Relaxed structures from a DFT study of the etch step CHF3(g) → CHF2 (on 1 Au) + F (on 2 Au) (CHF3 breaking its C-F bond) on bare Au(111)

They can include metastable forms and reference structures, such as a clean host or a free molecule. Learned potentials proposed many of the starting structures, and made any amorphous part.

A slab (Au64CF3H), relaxed in r2SCAN+rVV10 with the first 32 atoms held:
69
Lattice="11.5975 0 0 -5.7987 10.0437 0 0 0 25" pbc="T T F"
Au 0 1.674 6
Au 2.899 1.674 6
Au 5.799 1.674 6
Au 8.698 1.674 6
Au -1.45 4.185 6
Au 1.45 4.185 6
Au 4.349 4.185 6
Au 7.248 4.185 6
Au -2.899 6.696 6
Au 0 6.696 6
Au 2.899 6.696 6
Au 5.799 6.696 6
Au -4.349 9.207 6
Au -1.45 9.207 6
Au 1.45 9.207 6
Au 4.349 9.207 6
Au 1.45 0.837 8.367
Au 4.349 0.837 8.367
Au 7.248 0.837 8.367
Au 10.148 0.837 8.367
Au 0 3.348 8.367
Au 2.899 3.348 8.367
Au 5.799 3.348 8.367
Au 8.698 3.348 8.367
Au -1.45 5.859 8.367
Au 1.45 5.859 8.367
Au 4.349 5.859 8.367
Au 7.248 5.859 8.367
Au -2.899 8.37 8.367
Au 0 8.37 8.367
Au 2.899 8.37 8.367
Au 5.799 8.37 8.367
Au 2.889 0.005 10.717
Au 5.789 0.005 10.717
Au 8.692 0.005 10.716
Au 11.588 0.005 10.719
Au 1.441 2.514 10.718
Au 4.34 2.515 10.718
Au 7.24 2.515 10.718
Au 10.139 2.514 10.717
Au -0.008 5.022 10.716
Au 2.891 5.025 10.716
Au 5.79 5.027 10.718
Au 8.689 5.026 10.717
Au -1.461 7.538 10.716
Au 1.442 7.537 10.715
Au 4.343 7.539 10.715
Au 7.239 7.538 10.718
Au -0.012 1.681 13.111
Au 2.887 1.68 13.111
Au 5.786 1.681 13.109
Au 8.687 1.679 13.11
Au -1.463 4.189 13.107
Au 1.44 4.192 13.11
Au 4.337 4.191 13.111
Au 7.236 4.191 13.108
Au -2.913 6.702 13.108
Au -0.015 6.701 13.092
Au 2.891 6.701 13.105
Au 5.787 6.703 13.112
Au -4.362 9.213 13.111
Au -1.463 9.213 13.106
Au 1.439 9.216 13.101
Au 4.336 9.212 13.115
H 2.164 7.427 15.89
F 0.486 6.388 16.245
F 0.549 8.56 16.245
C 1.261 7.453 16.506
F 1.562 7.444 17.806

A slab (Au64CF3H), relaxed in r2SCAN+rVV10 with the first 32 atoms held:
69
Lattice="11.5975 0 0 -5.7987 10.0437 0 0 0 25" pbc="T T F"
Au 0 1.674 6
Au 2.899 1.674 6
Au 5.799 1.674 6
Au 8.698 1.674 6
Au -1.45 4.185 6
Au 1.45 4.185 6
Au 4.349 4.185 6
Au 7.248 4.185 6
Au -2.899 6.696 6
Au 0 6.696 6
Au 2.899 6.696 6
Au 5.799 6.696 6
Au -4.349 9.207 6
Au -1.45 9.207 6
Au 1.45 9.207 6
Au 4.349 9.207 6
Au 1.45 0.837 8.367
Au 4.349 0.837 8.367
Au 7.248 0.837 8.367
Au 10.148 0.837 8.367
Au 0 3.348 8.367
Au 2.899 3.348 8.367
Au 5.799 3.348 8.367
Au 8.698 3.348 8.367
Au -1.45 5.859 8.367
Au 1.45 5.859 8.367
Au 4.349 5.859 8.367
Au 7.248 5.859 8.367
Au -2.899 8.37 8.367
Au 0 8.37 8.367
Au 2.899 8.37 8.367
Au 5.799 8.37 8.367
Au 2.888 0.007 10.717
Au 5.79 0.007 10.717
Au 8.691 0.007 10.717
Au 11.588 0.007 10.718
Au 1.441 2.517 10.718
Au 4.339 2.517 10.718
Au 7.239 2.517 10.717
Au 10.139 2.514 10.717
Au -0.009 5.025 10.715
Au 2.89 5.027 10.718
Au 5.788 5.027 10.718
Au 8.687 5.025 10.715
Au -1.461 7.54 10.716
Au 1.444 7.54 10.715
Au 4.34 7.538 10.718
Au 7.235 7.54 10.716
Au -0.013 1.684 13.115
Au 2.885 1.684 13.11
Au 5.785 1.684 13.107
Au 8.684 1.684 13.11
Au -1.464 4.192 13.102
Au 1.436 4.194 13.113
Au 4.334 4.194 13.112
Au 7.233 4.194 13.112
Au -2.918 6.704 13.097
Au -0.011 6.703 13.09
Au 2.887 6.705 13.112
Au 5.783 6.705 13.111
Au -4.363 9.217 13.109
Au -1.463 9.219 13.105
Au 1.439 9.217 13.106
Au 4.337 9.216 13.111
F -1.63 6.02 16.217
F 0.049 7.398 16.286
F -1.984 8.162 16.301
C -1.192 7.175 16.737
H -1.2 7.13 17.828
